Relaxed structures: P63/mmc Ti(0001) on P-6m2 WN(0001)

1 cell of Ti(0001) on 1 of WN(0001), with [2-1-10] along [11-20]; the film is strained by −2.9% and −2.9% in the plane and +1.8% along its normal. The learned potential PET-MAD placed the film on the substrate, for up to three pairs of terminations. DFT then relaxed up to 6 Å on each side of the interface, with the rest of the substrate held and the rest of the film rigid, and the same atoms of each slab alone.

The interface (4 N, 5 Ti and 4 W atoms), relaxed in r2SCAN+rVV10:
13
Lattice="2.8449 0 0 -1.4224 2.4637 0 0 0 33.6" pbc="T T F"
W 0.007 0.006 6.502
N 0.008 1.647 7.929
W 0.009 0.005 9.305
N 0.003 1.644 10.753
W -1.41 2.457 12.193
N 0.004 1.638 13.656
W -1.413 2.456 15.075
N 0.008 1.635 16.432
Ti -1.417 2.456 17.877
Ti 1.417 0.814 20.203
Ti 1.416 2.455 22.552
Ti 1.414 0.811 24.948
Ti 1.407 2.454 27.16

The slab of P-6m2 WN(0001) alone (4 N and 4 W atoms), relaxed in r2SCAN+rVV10:
8
Lattice="2.8449 0 0 -1.4224 2.4637 0 0 0 23.04" pbc="T T F"
W 0.007 0.006 6.665
N 0.008 1.647 8.092
W 0.009 0.005 9.467
N 0.003 1.644 10.916
W -1.417 2.463 12.351
N 0.007 1.641 13.731
W 0.003 0.001 15.257
N 0.003 1.644 16.38

The strained slab of P63/mmc Ti(0001) alone (5 Ti atoms), relaxed in r2SCAN+rVV10:
5
Lattice="2.8449 0 0 -1.4224 2.4637 0 0 0 22.4" pbc="T T F"
Ti 1.415 2.421 6.576
Ti 1.405 0.784 8.779
Ti 1.405 2.426 11.196
Ti 1.404 0.782 13.591
Ti 1.397 2.426 15.803

The interface (4 N, 5 Ti and 4 W atoms), relaxed in r2SCAN+rVV10:
13
Lattice="2.8449 0 0 -1.4224 2.4637 0 0 0 34.56" pbc="T T F"
N 0.006 1.647 6.567
W 0.005 0.004 7.696
N 0.002 1.645 9.234
W 0.001 0.002 10.605
N -0.005 1.649 12.043
W 0.002 0.004 13.472
N -0.007 1.65 14.865
W 0 0.003 16.352
Ti 0.582 1.31 18.673
Ti 2.032 0.473 21.044
Ti 0.611 1.294 23.414
Ti 2.034 0.47 25.809
Ti 0.607 1.286 28.021
